Relaxed structures from a DFT study of these cases:
- a Ga vacancy with added H near the interface of amorphous Al2O3 on amorphous InGa3Zn2O8
- a Ga vacancy near the interface of amorphous Al2O3 on amorphous InGa3Zn2O8

They can include metastable forms and reference structures, such as a clean host or a free molecule. Learned potentials proposed many of the starting structures, and made any amorphous part.

A periodic cell (Al52Ga29HIn10O158Zn20, charge -2), relaxed in r2SCAN:
270
Lattice="11 0 0 0 11 0 0 0 25.3497" pbc="T T T"
Ga 8.358 3.876 0.237
O 7.857 9.336 0.245
O 0.275 9.877 0.29
In 2.507 3.879 0.425
Zn 7.545 0.292 0.709
Zn 3.597 0.66 0.687
O 5.647 7.171 0.817
Ga 9.576 9.057 0.941
Ga 5.538 5.214 0.97
Ga 3.394 7.312 1.033
O 5.771 3.161 1.219
O 3.677 5.448 1.158
O 8.92 5.439 1.177
In 10.951 6.158 1.248
O 1.483 7.697 1.211
O 8.969 2.798 1.626
O 2.976 2.277 1.684
Zn 10.918 2.846 1.701
O 3.278 10.092 1.743
O 0.34 0.961 1.764
Zn 1.429 9.691 1.909
O 8.971 10.523 2.144
O 6.264 0.318 2.18
O 0.756 4.452 2.34
O 9.852 7.762 2.344
Ga 6.026 2.06 2.628
O 5.99 5.469 2.819
Zn 8.286 6.367 2.802
O 3.896 7.804 2.793
Ga 10.272 0.35 3.169
O 7.25 7.962 3.173
Zn 8.685 3.621 3.309
Ga 5.597 7.258 3.304
Ga 2.811 1.998 3.467
Ga 3.825 9.841 3.472
In 7.274 9.988 3.486
O 0.365 9.804 3.604
O 4.642 2.496 3.885
Zn 4.776 4.534 3.937
O 0.977 6.716 3.899
O 7.267 2.389 3.958
Ga 10.709 8.041 3.974
O 2.825 0.328 4.129
Ga 1.266 4.808 4.085
O 9.993 1.837 4.279
O 8.707 5.193 4.325
Zn 2.819 7.127 4.414
O 5.403 9.784 4.405
O 1.737 2.935 4.577
O 3.105 5.18 4.678
O 8.663 10.649 4.931
O 5.094 7.226 5.145
O 2.954 8.93 5.072
Ga 8.303 1.482 5.246
Zn 1.577 10.339 5.15
Ga 5.496 2.406 5.591
O 5.913 4.221 5.63
O 9.999 7.945 5.633
O 0.522 4.685 5.83
Zn 10.713 2.885 5.854
Ga 4.647 8.885 6.01
O 6.666 1.12 6.178
In 7.816 4.975 6.252
Zn 4.821 5.851 6.402
O 8.774 2.832 6.508
In 2.435 3.851 6.548
Zn 10.768 6.311 6.636
O 4.043 2.43 6.746
In 9.098 9.519 6.701
O 0.49 10.272 6.675
O 4.559 10.488 7.024
O 7.052 9.126 7.183
O 0.952 2.42 7.418
O 1.397 7.052 7.426
O 9.232 5.668 7.518
Ga 6.34 10.792 7.521
O 6.34 6.025 7.606
O 3.649 5.09 7.724
Zn 1.478 0.537 7.799
O 4.221 8.093 7.809
Ga 0.859 8.719 7.76
O 8.763 0.198 8.097
Ga 4.441 1.95 8.471
In 8.031 2.228 8.489
O 10.119 8.789 8.452
Ga 3.865 9.834 8.703
O 6.124 1.227 8.75
Zn 2.941 6.713 8.752
In 6.17 7.806 8.814
O 2.009 9.626 8.82
O 3.15 0.779 8.936
Ga 5.441 4.853 8.944
O 7.116 4.016 9.061
Ga 0.354 2.746 9.182
Zn 8.767 5.154 9.315
O 9.639 3.216 9.521
O 5.556 9.79 9.588
O 0.225 0.873 9.665
O 4.479 3.323 9.694
O 1.612 3.952 9.755
Ga 9.567 10.934 9.789
O 4.845 6.324 9.892
O 7.819 7.3 9.955
Ga 9.546 7.902 9.954
Zn 1.876 0.064 10.39
O 10.104 6.224 10.383
O 1.992 7.047 10.544
O 8.215 1.016 10.57
Zn 6.286 0.327 10.655
Ga 3.019 3.276 10.8
O 9.863 9.496 10.969
In 0.82 5.434 11.202
O 3.016 9.832 11.274
O 2.398 1.714 11.523
In 9.185 2.591 11.665
Zn 7.898 6.348 11.78
Zn 4.488 6.383 11.803
Ga 2.211 8.315 11.91
O 0.061 3.543 11.989
O 3.251 4.673 12.001
O 5.288 1.192 12.09
O 8.341 4.492 12.096
Zn 3.709 0.171 12.53
O 6.186 6.846 12.502
O 10.297 1.102 12.831
Ga 1.087 1.543 12.863
H 3.285 4.454 12.947
O 8.537 7.923 12.914
Ga 9.897 9.146 12.852
O 3.468 7.557 12.978
O 0.639 8.351 13.043
O 0.64 5.675 13.336
Ga 6.1 2.141 13.438
O 1.988 0.041 13.505
O 7.991 2.172 13.553
Ga 6.764 8.244 13.569
O 6.116 3.967 13.715
Al 0.134 4.06 13.722
O 6.504 10.043 13.718
Al 7.986 4.135 13.796
O 1.328 2.834 14.102
Al 0.681 7.082 14.366
O 9.718 10.084 14.423
Ga 9.431 0.994 14.601
O 9.619 3.945 14.579
Al 3.748 7.454 14.745
O 7.641 5.633 14.76
O 4.088 5.651 14.821
Al 5.823 5.398 14.905
O 5.735 7.506 15.034
O 5.496 1.45 15.076
O 3.342 9.263 15.124
Al 2.001 10.45 15.148
Al 6.447 10.883 15.245
O 2.087 6.836 15.351
O 10.275 7.311 15.393
O 3.214 3.401 15.696
Al 2.649 5.117 15.833
O 8.032 0.433 15.865
O 10.546 1.873 15.929
Al 1.567 2.538 15.882
Al 8.654 6.577 15.917
Al 9.906 9.032 15.912
O 8.196 8.349 16.041
O 2.31 0.919 16.058
O 0.662 9.663 16.051
Al 4.762 2.761 16.167
O 0.841 4.27 16.154
Al 9.915 3.58 16.401
O 5.833 4.189 16.371
O 5.737 9.823 16.441
Al 6.46 8.123 16.693
Al 4.088 9.375 16.724
O 8.13 2.92 16.934
O 9.121 5.171 16.947
O 4.269 7.699 17.14
O 7.01 6.409 17.169
Al 7.346 4.521 17.279
Al 8.041 1.255 17.447
O 2.723 5.338 17.607
O 4.417 1.936 17.665
O 2.953 10.191 17.687
O 1.63 2.505 17.841
Al 1.186 9.612 17.776
Al 2.78 1.02 17.923
Al 3.007 6.992 18.148
O 10.386 3.44 18.242
Al 1.272 4.354 18.188
O 1.518 7.955 18.239
O 10.278 9.102 18.151
O 6.631 0.627 18.33
O 6.89 8.568 18.42
O 9.42 0.804 18.488
O 0.957 0.176 18.627
Al 0.009 1.79 18.556
O 0.22 5.725 18.622
Al 9.548 5.036 18.93
Al 7.375 6.896 18.903
Al 10.861 7.431 18.953
O 7.591 4.758 19.061
O 9.106 6.871 19.118
Al 5.238 1.567 19.208
Al 6.474 10.076 19.333
Al 9.53 10.237 19.355
O 3.506 0.94 19.684
O 4.85 9.366 19.732
O 3.558 6.818 19.808
O 1.973 4.236 20.033
O 6.036 2.937 20.136
O 6.081 6.469 20.071
O 8.027 10.017 20.24
O 0.54 1.869 20.289
Al 1.054 0.129 20.499
Al 6.283 4.726 20.47
O 5.833 0.492 20.642
O 2.203 9.74 20.632
O 9.855 4.698 20.679
O 0.284 7.512 20.684
Al 5.003 7.821 20.666
Al 3.872 10.488 20.693
Al 3.017 5.475 20.789
O 10.498 10.32 20.806
Al 1.395 3.042 21.211
O 4.458 4.628 21.407
Al 6.644 1.863 21.473
Al 0.122 5.829 21.499
Al 1.829 8.127 21.54
O 6.325 8.506 21.739
O 1.879 6.219 21.92
O 3.676 8.164 21.928
Al 7.678 9.527 21.908
O 8.327 2.326 21.998
O 7.273 4.876 22.033
O 2.767 2.44 22.25
Al 8.965 4.208 22.151
O 1.09 0.366 22.31
O 0.487 3.948 22.395
O 4.008 10.923 22.508
Al 10.707 10.146 22.607
Al 4.206 3.4 22.656
O 9.177 9.03 22.742
O 9.882 6.026 22.77
O 7.194 0.041 22.904
O 5.704 2.466 22.858
Al 2.564 0.82 23.052
O 0.898 8.795 23.058
Al 8.501 1.306 23.467
Al 6.649 5.743 23.454
Al 4.289 7.891 23.52
O 5.078 6.368 23.557
Al 9.321 7.448 23.56
Al 5.463 10.771 23.551
O 10.015 0.453 23.901
O 9.316 3.785 23.96
Al 0.084 3.96 24.067
O 7.66 7.071 24.078
O 5.432 9.126 24.22
O 4.089 3.473 24.428
O 2.152 0.558 24.715
O 2.95 7.998 24.673
Al 5.753 2.591 24.771
O 6.684 4.545 24.839
Al 1.12 8.365 24.796
O 5.172 0.856 24.915
O 7.584 1.898 24.879
O 0.964 5.154 25.009
O 10.329 7.679 25.01
O 0.543 2.589 25.097
Al 6.645 8.156 25.094
Al 0.434 0.738 25.234

A periodic cell (Al52Ga29HIn10O158Zn20, charge -2), relaxed in r2SCAN:
270
Lattice="11 0 0 0 11 0 0 0 25.3497" pbc="T T T"
Ga 8.368 3.845 0.241
O 7.883 9.324 0.252
O 0.277 9.874 0.289
In 2.515 3.88 0.427
Zn 7.574 0.277 0.694
Zn 3.608 0.658 0.672
O 5.778 7.15 0.912
Ga 5.563 5.191 0.957
Ga 3.325 7.296 1.035
Ga 9.593 9.035 0.96
O 3.703 5.458 1.134
O 5.785 3.122 1.217
O 8.934 5.408 1.184
In 10.947 6.138 1.232
O 1.46 7.694 1.211
O 8.985 2.762 1.625
O 2.993 2.274 1.671
Zn 10.931 2.835 1.701
O 3.29 10.087 1.72
O 0.367 0.947 1.77
Zn 1.438 9.736 1.905
O 6.286 0.268 2.15
O 9.003 10.504 2.155
O 0.789 4.442 2.315
O 9.883 7.736 2.366
Ga 6.042 2.004 2.616
O 3.924 7.805 2.743
O 6.032 5.401 2.803
Zn 8.328 6.319 2.833
Ga 5.648 7.223 3.15
Ga 10.301 0.333 3.178
O 7.312 7.923 3.23
Zn 8.686 3.547 3.326
Ga 2.831 1.972 3.448
Ga 3.859 9.817 3.441
In 7.315 9.957 3.474
O 0.396 9.793 3.617
O 4.666 2.439 3.88
Zn 4.828 4.47 3.921
O 1.052 6.706 3.894
O 7.286 2.289 3.957
Ga 10.774 8.016 3.98
O 2.854 0.301 4.101
Ga 1.308 4.799 4.058
O 9.995 1.805 4.287
O 8.742 5.122 4.338
Zn 2.92 7.086 4.388
O 5.439 9.799 4.378
O 1.74 2.903 4.544
O 3.147 5.124 4.628
O 5.116 7.193 5.037
O 3.011 8.899 5.046
O 8.692 10.591 4.959
Zn 1.644 10.299 5.144
Ga 8.318 1.419 5.277
Ga 5.505 2.322 5.596
O 5.967 4.131 5.616
O 10.125 7.931 5.675
Zn 10.705 2.896 5.826
O 0.562 4.673 5.801
Ga 4.74 8.859 5.95
O 6.696 1.078 6.233
In 7.861 4.901 6.272
Zn 4.941 5.804 6.292
O 8.79 2.782 6.526
In 2.455 3.779 6.496
O 4.03 2.332 6.725
Zn 10.82 6.258 6.672
In 9.077 9.432 6.718
O 0.617 10.243 6.712
O 4.599 10.451 7
O 7.042 9.05 7.162
O 0.923 2.413 7.373
O 9.28 5.604 7.527
O 1.435 6.996 7.52
O 3.755 4.991 7.587
O 6.383 5.986 7.575
Ga 6.368 10.732 7.584
O 4.296 8.055 7.711
Zn 1.47 0.585 7.765
Ga 0.896 8.697 7.755
O 8.707 0.119 8.115
Ga 4.404 1.886 8.47
In 7.997 2.186 8.505
Zn 3.119 6.625 8.493
O 10.158 8.762 8.457
Ga 3.883 9.765 8.643
O 6.092 1.19 8.786
In 6.202 7.738 8.825
O 3.114 0.66 8.865
Ga 5.434 4.799 8.902
O 2.075 9.368 8.982
Ga 0.318 2.74 9.149
O 7.114 3.995 9.061
Zn 8.807 5.136 9.343
O 9.602 3.166 9.532
O 5.579 9.746 9.547
O 0.232 0.83 9.609
O 4.438 3.289 9.645
O 1.555 3.962 9.632
O 4.764 6.3 9.8
Ga 9.564 10.902 9.801
O 7.892 7.2 9.919
Ga 9.61 7.855 9.977
H 1.793 8.051 10.017
O 10.252 6.196 10.325
Zn 1.9 0.074 10.391
O 8.208 0.981 10.578
Zn 6.265 0.304 10.688
O 1.905 7.389 10.739
Ga 2.976 3.405 10.769
O 9.874 9.463 10.985
In 0.943 5.445 11.24
O 3.054 9.947 11.388
O 2.379 1.789 11.471
In 9.16 2.588 11.674
O 2.968 4.899 11.768
Zn 4.354 6.291 11.845
Zn 7.824 6.356 11.795
O 0.059 3.512 11.997
O 5.294 1.267 12.073
O 8.344 4.525 12.092
Ga 2.255 8.55 12.231
O 6.086 6.962 12.334
Zn 3.671 0.376 12.566
O 10.268 1.098 12.832
Ga 1.042 1.658 12.811
O 8.478 7.942 12.907
Ga 9.849 9.159 12.891
O 3.478 7.573 13.092
O 0.623 8.452 13.201
O 0.503 5.739 13.335
Ga 6.082 2.204 13.436
O 1.943 0.143 13.509
O 7.97 2.212 13.547
Ga 6.67 8.281 13.498
O 6.109 4.024 13.716
Al 0.1 4.098 13.714
O 6.479 10.087 13.68
Al 7.982 4.17 13.796
O 1.271 2.869 14.135
Al 0.642 7.089 14.421
O 9.671 10.1 14.456
Ga 9.422 1.01 14.61
O 9.598 3.958 14.595
O 7.627 5.668 14.756
Al 3.744 7.463 14.865
Al 5.821 5.392 14.965
O 4.112 5.688 14.958
O 5.748 7.552 15.01
O 5.461 1.476 15.054
O 3.282 9.315 15.127
Al 1.942 10.501 15.137
Al 6.422 10.913 15.214
O 2.052 6.815 15.378
O 10.249 7.33 15.452
O 3.185 3.399 15.724
Al 2.641 5.111 15.844
O 7.994 0.468 15.856
Al 1.535 2.548 15.896
Al 8.629 6.6 15.936
O 10.521 1.877 15.953
Al 9.886 9.056 15.955
O 2.287 0.933 16.086
O 8.186 8.376 16.081
O 0.632 9.704 16.072
Al 4.733 2.759 16.175
O 0.81 4.276 16.204
Al 9.902 3.592 16.415
O 5.836 4.16 16.39
O 5.711 9.855 16.419
Al 6.46 8.163 16.665
Al 4.055 9.434 16.708
O 8.126 2.928 16.957
O 9.094 5.184 16.961
O 4.187 7.728 17.052
O 6.968 6.418 17.158
Al 7.336 4.518 17.296
Al 8.023 1.262 17.448
O 2.704 5.344 17.624
O 4.399 1.932 17.675
O 2.945 10.209 17.73
Al 1.175 9.633 17.784
Al 2.757 1.038 17.941
O 1.605 2.51 17.866
Al 2.973 7.007 18.127
Al 1.248 4.364 18.189
O 1.488 7.971 18.242
O 10.251 9.116 18.156
O 6.615 0.635 18.336
O 10.361 3.452 18.265
O 6.84 8.577 18.41
O 9.397 0.811 18.5
O 0.933 0.183 18.648
Al 10.986 1.803 18.573
O 0.203 5.737 18.649
Al 9.528 5.049 18.936
Al 7.344 6.909 18.891
Al 10.835 7.447 18.956
O 7.568 4.777 19.071
O 9.077 6.887 19.112
Al 5.223 1.578 19.216
Al 6.457 10.088 19.334
Al 9.514 10.247 19.365
O 3.489 0.959 19.707
O 3.549 6.838 19.786
O 4.838 9.379 19.751
O 1.973 4.237 20.034
O 6.016 2.955 20.14
O 6.07 6.487 20.083
O 8.008 9.997 20.24
O 0.523 1.874 20.307
Al 1.04 0.135 20.51
Al 6.273 4.743 20.478
O 5.83 0.507 20.648
O 2.192 9.742 20.645
O 9.834 4.709 20.683
O 0.258 7.53 20.689
Al 4.987 7.832 20.672
Al 3.855 10.501 20.698
Al 3.01 5.489 20.77
O 10.479 10.333 20.818
Al 1.399 3.045 21.211
O 4.45 4.657 21.424
Al 6.636 1.883 21.469
Al 0.108 5.834 21.485
Al 1.815 8.126 21.541
O 6.297 8.511 21.772
O 1.863 6.224 21.899
O 3.667 8.136 21.943
Al 7.669 9.516 21.913
O 8.32 2.326 21.997
O 7.266 4.88 22.04
Al 8.961 4.21 22.157
O 1.088 0.364 22.319
O 2.769 2.442 22.256
O 0.482 3.947 22.389
O 4.007 10.909 22.514
Al 10.699 10.145 22.612
Al 4.203 3.411 22.66
O 9.172 9.024 22.742
O 9.887 6.022 22.776
O 7.195 0.025 22.914
O 5.704 2.48 22.857
Al 2.567 0.819 23.053
O 0.889 8.793 23.061
Al 8.498 1.295 23.457
Al 6.654 5.737 23.47
Al 4.294 7.889 23.534
O 5.09 6.373 23.649
Al 9.326 7.446 23.559
Al 5.466 10.746 23.552
O 10.012 0.447 23.902
O 9.32 3.782 23.96
Al 0.088 3.956 24.061
O 7.671 7.064 24.077
O 5.434 9.112 24.259
O 4.095 3.473 24.433
O 2.152 0.556 24.715
O 2.944 7.995 24.678
Al 5.758 2.578 24.766
O 6.698 4.524 24.842
Al 1.111 8.368 24.796
O 5.175 0.849 24.898
O 7.593 1.889 24.874
O 0.979 5.15 24.995
O 10.328 7.672 25.015
O 0.539 2.584 25.097
Al 6.67 8.142 25.109
Al 0.435 0.736 25.228

A periodic cell (Al52Ga29HIn10O158Zn20, charge +2, net moment 2 μB), relaxed in HSE06:
270
Lattice="11 0 0 0 11 0 0 0 25.3497" pbc="T T T"
Ga 8.396 3.87 0.188
O 7.877 9.369 0.18
O 0.253 9.904 0.201
In 2.547 3.912 0.36
Zn 3.596 0.734 0.627
Zn 7.558 0.325 0.665
O 5.909 7.139 0.828
Ga 5.566 5.132 0.914
Ga 9.582 9.059 0.889
O 3.723 5.501 1.038
Ga 3.208 7.292 1.003
O 8.921 5.429 1.141
O 5.801 3.156 1.179
In 10.914 6.152 1.177
O 1.401 7.725 1.161
O 9.05 2.776 1.538
Zn 0.011 2.879 1.623
O 0.375 0.968 1.672
O 2.995 2.352 1.66
O 3.267 10.141 1.655
Zn 1.407 9.84 1.814
O 8.986 10.517 2.097
O 6.337 0.406 2.172
O 0.745 4.511 2.345
O 9.863 7.764 2.307
Ga 6.044 2.127 2.651
Ga 5.683 7.29 2.74
O 3.936 7.812 2.663
O 5.993 5.444 2.767
Zn 8.339 6.379 2.801
Ga 10.286 0.386 3.058
Zn 8.793 3.54 3.237
O 7.258 7.963 3.255
Ga 3.804 9.962 3.365
In 7.309 9.998 3.417
Ga 2.858 2.112 3.452
O 0.367 9.854 3.526
O 4.678 2.607 3.92
O 1.069 6.78 3.921
Ga 10.775 8.079 3.906
O 7.269 2.474 4.008
O 2.83 0.43 4.063
Zn 4.862 4.683 4.068
Ga 1.27 4.884 4.087
O 9.976 1.815 4.207
O 8.814 5.134 4.235
O 5.402 9.951 4.277
Zn 2.956 7.155 4.382
O 1.722 2.979 4.563
O 3.121 5.178 4.746
O 2.966 9.032 4.903
O 8.605 10.646 4.931
Zn 1.566 10.392 5.05
Ga 8.284 1.456 5.221
O 4.962 7.302 5.226
Ga 5.523 2.463 5.625
O 10.039 8.004 5.564
Zn 10.848 2.807 5.733
Ga 4.697 9.033 5.737
O 5.96 4.304 5.795
O 0.523 4.697 5.839
In 7.973 4.794 6.092
O 6.631 1.116 6.213
O 8.855 2.776 6.466
In 2.467 3.9 6.519
Zn 10.728 6.35 6.538
Zn 4.859 6.059 6.574
O 0.526 10.311 6.618
In 9.077 9.52 6.656
O 4.073 2.48 6.802
O 7.073 9.143 7.21
O 4.519 10.156 7.154
O 1.019 2.404 7.398
O 9.113 5.778 7.423
O 1.351 7.09 7.382
Ga 6.249 10.761 7.592
Zn 1.583 0.519 7.739
Ga 0.824 8.77 7.689
O 3.668 5.105 7.821
O 6.167 6.128 7.999
O 8.81 0.172 8.13
In 8.076 2.154 8.416
O 10.083 8.726 8.383
Ga 4.426 1.928 8.521
O 6.126 1.269 8.737
Ga 5.425 4.631 8.745
O 7.125 3.929 8.848
Zn 2.681 6.677 8.766
O 4.175 7.891 8.802
O 1.907 9.655 8.828
O 3.206 0.696 8.945
In 6.287 7.985 8.874
Ga 3.818 9.693 8.994
Ga 0.341 2.735 9.116
Zn 8.783 5.074 9.163
O 9.631 3.234 9.493
O 5.69 9.917 9.573
O 0.195 0.924 9.715
O 4.466 3.337 9.74
O 1.541 3.952 9.775
Ga 9.584 10.963 9.817
Ga 9.534 7.904 9.894
O 7.785 7.432 10.171
Zn 1.837 0.075 10.343
O 9.998 6.195 10.46
Zn 6.365 0.382 10.636
O 8.248 1.053 10.599
O 1.85 6.973 10.584
Ga 2.965 3.349 10.843
O 5.229 6.121 10.957
O 9.894 9.483 10.955
O 3.058 9.773 11.171
In 0.779 5.334 11.28
O 2.385 1.699 11.468
In 9.178 2.604 11.688
Zn 8.418 6.321 11.817
Ga 2.216 8.281 11.8
O 5.805 6.161 11.997
O 5.308 1.055 12.106
O 10.986 3.513 12.118
O 8.202 4.461 12.149
O 3.033 4.607 12.134
Zn 3.645 0.193 12.429
H 3.447 6.538 12.678
O 10.273 1.003 12.831
Ga 1.037 1.556 12.776
Ga 9.996 9.229 12.817
O 3.47 7.464 12.979
O 8.578 7.921 12.977
O 0.695 8.386 13.016
O 0.451 5.715 13.344
O 1.97 0.033 13.427
Ga 6.176 1.874 13.456
O 8.021 2.133 13.632
Zn 4.092 4.205 13.628
O 5.97 3.704 13.667
Al 7.831 4.075 13.833
Al 0.146 4.077 13.907
O 6.719 10.245 13.912
O 1.333 2.762 14.058
Ga 7.278 8.562 14.107
Al 0.685 7.119 14.318
O 9.684 10.024 14.456
Ga 9.445 0.971 14.606
O 9.513 4 14.624
O 7.535 5.654 14.722
Al 3.782 7.535 14.829
O 4.239 5.747 14.963
O 5.818 7.645 14.977
O 3.415 9.328 15.053
Al 2.056 10.51 15.079
O 5.539 1.446 15.181
O 2.12 6.832 15.245
O 10.326 7.345 15.419
O 3.312 3.481 15.484
Al 5.917 5.797 15.549
Al 6.514 10.991 15.467
Al 1.53 2.534 15.811
O 0.852 4.326 15.833
Al 2.563 5.152 15.819
Al 8.775 6.496 15.754
O 10.568 1.914 15.908
O 8.161 8.277 15.902
O 8.144 0.418 15.992
O 2.362 0.972 16.009
Al 10.014 9.066 15.992
O 0.748 9.694 15.985
Al 4.801 2.785 16.167
Al 9.85 3.564 16.393
O 5.874 4.181 16.454
O 5.767 9.824 16.52
Al 4.1 9.414 16.693
Al 6.506 8.196 16.773
O 9.044 5.196 16.928
O 8.155 2.909 16.997
O 4.173 7.688 16.966
O 6.778 6.403 17.117
Al 7.372 4.452 17.371
Al 8.078 1.266 17.54
O 2.676 5.342 17.562
O 2.978 10.234 17.632
O 4.395 2.012 17.659
O 1.653 2.6 17.737
Al 1.241 9.671 17.714
Al 2.788 1.066 17.89
O 10.243 9.165 17.987
Al 2.965 7.01 18.106
O 10.436 3.504 18.179
O 1.497 8.001 18.169
O 6.619 0.639 18.302
Al 1.314 4.367 18.317
O 6.947 8.546 18.446
O 0.999 0.238 18.539
O 9.477 0.871 18.519
Al 0.042 1.838 18.515
O 0.24 5.756 18.55
Al 9.584 5.09 18.92
Al 7.367 6.852 18.937
Al 10.876 7.454 18.907
O 9.117 6.907 19.015
O 7.601 4.849 19.075
Al 5.228 1.593 19.194
Al 9.57 10.277 19.307
Al 6.478 10.088 19.375
O 3.497 0.961 19.642
O 4.828 9.378 19.625
O 3.563 6.83 19.731
O 2.014 4.269 20.031
O 6.058 2.95 20.104
O 6.062 6.478 20.083
O 0.615 1.916 20.214
O 8.075 10.1 20.184
Al 1.115 0.163 20.436
Al 6.237 4.734 20.52
O 5.819 0.496 20.592
O 9.885 4.727 20.636
O 0.303 7.514 20.622
Al 5.01 7.868 20.623
O 2.232 9.75 20.564
Al 3.896 10.504 20.645
O 10.574 10.318 20.713
Al 3.051 5.53 20.789
Al 1.437 3.052 21.21
O 4.476 4.654 21.399
Al 6.669 1.85 21.452
Al 0.156 5.839 21.489
Al 1.836 8.161 21.5
O 6.346 8.641 21.582
O 8.347 2.365 21.93
O 1.9 6.268 21.887
O 3.701 8.162 21.884
Al 7.72 9.601 21.854
O 7.283 4.899 22.01
Al 8.974 4.238 22.11
O 1.124 0.407 22.229
O 2.803 2.458 22.222
O 0.534 4.003 22.346
Al 10.737 10.189 22.537
O 4.028 10.927 22.453
Al 4.237 3.406 22.641
O 9.898 6.04 22.722
O 9.209 9.074 22.661
O 7.208 0.107 22.823
O 5.725 2.475 22.813
Al 2.593 0.827 23.002
O 0.907 8.83 22.992
Al 8.541 1.373 23.411
Al 6.672 5.756 23.44
Al 9.348 7.486 23.475
Al 4.273 7.909 23.504
Al 5.482 10.784 23.499
O 5.119 6.421 23.574
O 10.048 0.5 23.802
O 9.348 3.78 23.897
Al 0.111 3.982 24.017
O 7.689 7.112 23.957
O 5.454 9.129 24.157
O 4.133 3.486 24.4
O 2.923 8.014 24.641
O 2.162 0.57 24.652
Al 5.795 2.581 24.728
Al 1.086 8.402 24.738
O 7.609 1.92 24.822
O 6.719 4.542 24.794
O 5.195 0.86 24.865
O 10.322 7.698 24.942
O 0.589 2.611 25.025
O 0.985 5.161 24.981
Al 6.704 8.176 24.994
Al 0.441 0.768 25.141
